Relaxed surfaces of Ni5AlP (P4/mmm)

Miller indices refer to the conventional cell with roughly a = 3.6 Å, c = 6.2 Å. A slab's termination, or an adsorbate's site, needn't be the most stable one. Unless it was free, the lattice is the bulk crystal's, which may come from another functional.

A (001) slab (6 Al, 30 Ni and 6 P atoms), relaxed in r2SCAN:
42
Lattice="5.046 0 0 0 5.046 0 0 0 32.4463" pbc="T T F"
P 0 0 7.341
Ni 1.329 1.329 8.331
Ni 3.717 1.329 8.331
Ni 1.329 3.717 8.331
Ni 3.717 3.717 8.331
Ni 0 0 10.019
Al 2.523 0 10.054
Al 0 2.523 10.054
Ni 2.523 2.523 10.106
Ni 1.252 1.252 11.838
Ni 3.794 1.252 11.838
Ni 1.252 3.794 11.838
Ni 3.794 3.794 11.838
P 2.523 2.523 13.118
P 0 0 13.165
Ni 1.267 1.267 14.455
Ni 3.779 1.267 14.455
Ni 1.267 3.779 14.455
Ni 3.779 3.779 14.455
Ni 0 0 16.216
Al 2.523 0 16.223
Al 0 2.523 16.223
Ni 2.523 2.523 16.23
Ni 1.256 1.256 17.992
Ni 3.79 1.256 17.992
Ni 1.256 3.79 17.992
Ni 3.79 3.79 17.992
P 0 0 19.329
P 2.523 2.523 19.281
Ni 1.271 1.271 20.609
Ni 3.775 1.271 20.609
Ni 1.271 3.775 20.609
Ni 3.775 3.775 20.609
Ni 0 0 22.341
Al 2.523 0 22.392
Al 0 2.523 22.392
Ni 2.523 2.523 22.427
Ni 1.194 1.194 24.116
Ni 3.852 1.194 24.116
Ni 1.194 3.852 24.116
Ni 3.852 3.852 24.116
P 2.523 2.523 25.105

A (001) slab (3 Al, 15 Ni and 3 P atoms), relaxed in r2SCAN with the first 10 atoms held:
21
Lattice="3.5681 0 0 0 3.5681 0 0 0 31.1368" pbc="T T F"
Ni 1.784 0 11.836
Ni 0 1.784 11.836
P 0 0 13.145
Ni 1.784 0 14.455
Ni 0 1.784 14.455
Ni 0 0 16.223
Al 1.784 1.784 16.223
Ni 1.784 0 17.991
Ni 0 1.784 17.991
P 0 0 19.301
P 0 0 7.079
Ni 1.784 0 8.294
Ni 0 1.784 8.294
Ni 0 0 10.075
Al 1.784 1.784 10.059
Ni 1.784 0 20.605
Ni 0 1.784 20.605
Ni 0 0 22.392
Al 1.784 1.784 22.372
Ni 1.784 0 24.039
Ni 0 1.784 24.039

A (112) slab (6 Al, 30 Ni and 6 P atoms), relaxed in r2SCAN:
42
Lattice="5.046 0 0 0 7.9594 0 0 0 24.0267" pbc="T T F"
P 2.523 0.797 7.074
Ni 1.252 2.634 7.068
Ni 3.794 2.634 7.068
Al 2.523 4.759 7.136
Ni 0 4.743 7.219
Ni 1.291 6.921 7.319
Ni 3.755 6.921 7.319
Ni 1.265 0.987 8.921
Ni 3.781 0.987 8.921
Al 0 3.144 9.122
Ni 2.523 3.159 9.108
P 0 7.154 9.054
Ni 1.262 5.328 9.246
Ni 3.784 5.328 9.246
Ni 1.254 7.356 10.881
Ni 3.792 7.356 10.881
Al 2.523 1.554 11.025
P 2.523 5.552 11.035
Ni 0 1.559 11.052
Ni 1.266 3.729 11.192
Ni 3.78 3.729 11.192
Ni 1.257 5.753 12.834
Ni 3.789 5.753 12.834
P 0 3.93 12.992
Al 0 7.929 13.002
Ni 2.523 7.924 12.975
Ni 1.269 2.127 13.146
Ni 3.777 2.127 13.146
Ni 1.261 4.154 14.781
Ni 3.785 4.154 14.781
Ni 0 6.323 14.919
Al 2.523 6.338 14.905
P 2.523 2.329 14.973
Ni 1.258 0.537 15.106
Ni 3.788 0.537 15.106
Ni 1.232 2.561 16.708
Ni 3.814 2.561 16.708
Ni 2.523 4.739 16.808
Al 0 4.723 16.891
P 0 0.726 16.952
Ni 1.271 6.849 16.959
Ni 3.775 6.849 16.959

A (113) slab (14 Al, 70 Ni and 14 P atoms), relaxed in r2SCAN:
98
Lattice="10.0769 0 0 -2.5268 9.7705 0 0 0 25.123" pbc="T T F"
P 2.207 0.568 7.066
Ni 3.423 2.293 7.32
Ni 1.587 9.429 7.319
Ni 2.772 4.675 7.386
Ni 2.171 7.038 7.385
Al 5.686 1.47 7.792
Al 4.458 6.369 7.831
Ni 5.043 3.927 7.891
Ni 3.807 8.79 7.889
Ni 7.982 0.798 8.411
Ni 7.349 3.185 8.399
Ni 6.731 5.674 8.411
Ni 6.132 8.063 8.421
P 9.421 2.485 8.529
P -1.876 7.284 8.539
Ni 1.369 1.683 8.727
Ni -0.502 8.964 8.73
Ni 0.783 4.132 8.79
Ni 0.173 6.535 8.79
Ni 3.717 0.962 9.385
Al 3.086 3.412 9.434
Ni 2.475 5.854 9.414
Al 1.838 8.287 9.435
Ni 6.092 0.271 9.971
Ni 5.452 2.713 9.97
Ni 4.838 5.158 9.995
Ni 4.214 7.611 9.995
P 6.917 4.393 10.16
P 5.671 9.287 10.164
Ni 9.606 1.196 10.36
Ni 8.969 3.626 10.372
Ni 8.348 6.062 10.378
Ni 7.725 8.5 10.366
Al 1.841 0.477 10.937
Ni 1.217 2.915 10.978
Al 0.589 5.364 10.961
Ni -0.041 7.812 10.979
Ni 3.566 2.215 11.553
Ni 2.933 4.676 11.564
Ni 2.309 7.109 11.567
Ni 1.67 9.561 11.556
P 5.648 1.457 11.761
P 4.388 6.351 11.775
Ni 7.713 0.686 11.979
Ni 7.076 3.137 11.973
Ni 6.455 5.575 11.977
Ni 5.823 8.026 11.983
Al 9.411 2.433 12.56
Ni 8.783 4.877 12.562
Al 8.156 7.322 12.563
Ni 7.52 9.763 12.562
Ni 1.667 1.729 13.14
Ni 1.035 4.18 13.147
Ni -0.223 9.069 13.144
Ni 0.414 6.618 13.15
P 3.102 3.404 13.349
P 1.842 8.298 13.362
Ni 5.82 0.194 13.567
Ni 5.18 2.646 13.556
Ni 4.557 5.079 13.559
Ni 3.924 7.54 13.57
Ni 7.531 1.943 14.144
Ni 6.273 6.84 14.145
Al 6.901 4.391 14.162
Al 5.649 9.278 14.186
Ni -0.858 3.693 14.745
Ni -0.235 1.255 14.757
Ni -1.479 6.129 14.751
Ni -2.116 8.559 14.763
P 1.819 0.468 14.959
P 0.573 5.362 14.963
Ni 3.276 2.144 15.128
Ni 2.652 4.597 15.128
Ni 2.038 7.042 15.153
Ni 1.398 9.484 15.152
Al 5.652 1.468 15.688
Ni 5.015 3.901 15.709
Al 4.404 6.343 15.689
Ni 3.773 8.793 15.738
Ni 7.317 3.22 16.333
Ni 6.707 5.623 16.333
Ni 7.992 0.791 16.393
Ni 6.121 8.072 16.396
P 9.366 2.471 16.584
P 8.146 7.27 16.594
Ni 1.358 1.692 16.702
Ni 0.759 4.081 16.712
Ni 0.141 6.57 16.724
Ni -0.492 8.957 16.712
Ni 3.683 0.965 17.234
Ni 2.447 5.828 17.232
Al 3.032 3.386 17.292
Al 1.803 8.285 17.331
Ni 5.319 2.717 17.738
Ni 4.718 5.08 17.737
Ni 5.903 0.326 17.804
Ni 4.067 7.462 17.803
P 5.282 9.187 18.057

A (101) slab (8 Al, 40 Ni and 8 P atoms), relaxed in r2SCAN:
56
Lattice="3.5681 0 0 0 14.2296 0 0 0 26.3277" pbc="T T F"
Ni 0 0.034 7.192
Ni 0 4.784 7.814
Ni 0 11.91 7.755
Ni 1.784 1.508 7.981
Ni 1.784 8.647 8.018
P 0 2.684 8.417
P 0 9.792 8.414
Al 1.784 6.223 8.623
Al 1.784 13.333 8.603
Ni 1.784 10.908 9.142
Ni 1.784 3.788 9.155
Ni 0 7.703 9.385
Ni 0 0.651 9.475
Ni 0 5.323 10.147
Ni 0 12.436 10.127
Ni 0 2.902 10.694
Ni 0 10.001 10.669
Ni 1.784 6.859 11.002
Ni 1.784 13.972 11.009
P 0 0.898 11.632
Al 1.784 4.414 11.625
P 0 7.999 11.594
Al 1.784 11.525 11.603
Ni 1.784 2.022 12.287
Ni 1.784 9.125 12.259
Ni 0 5.967 12.531
Ni 0 13.076 12.513
Ni 0 3.542 13.178
Ni 0 10.645 13.15
Ni 0 1.111 13.815
Ni 0 8.22 13.797
Ni 1.784 12.165 14.041
Ni 1.784 5.062 14.069
Al 1.784 2.662 14.725
P 0 6.188 14.733
Al 1.784 9.773 14.703
P 0 13.288 14.696
Ni 1.784 0.214 15.319
Ni 1.784 7.328 15.325
Ni 0 11.285 15.634
Ni 0 4.186 15.658
Ni 0 1.751 16.2
Ni 0 8.864 16.181
Ni 0 6.484 16.943
Ni 0 13.536 16.852
Ni 1.784 3.279 17.186
Ni 1.784 10.398 17.172
Al 1.784 0.854 17.725
Al 1.784 7.964 17.704
P 0 4.395 17.914
P 0 11.503 17.911
Ni 1.784 5.54 18.31
Ni 1.784 12.678 18.346
Ni 0 9.403 18.514
Ni 0 2.277 18.573
Ni 0 14.152 19.136
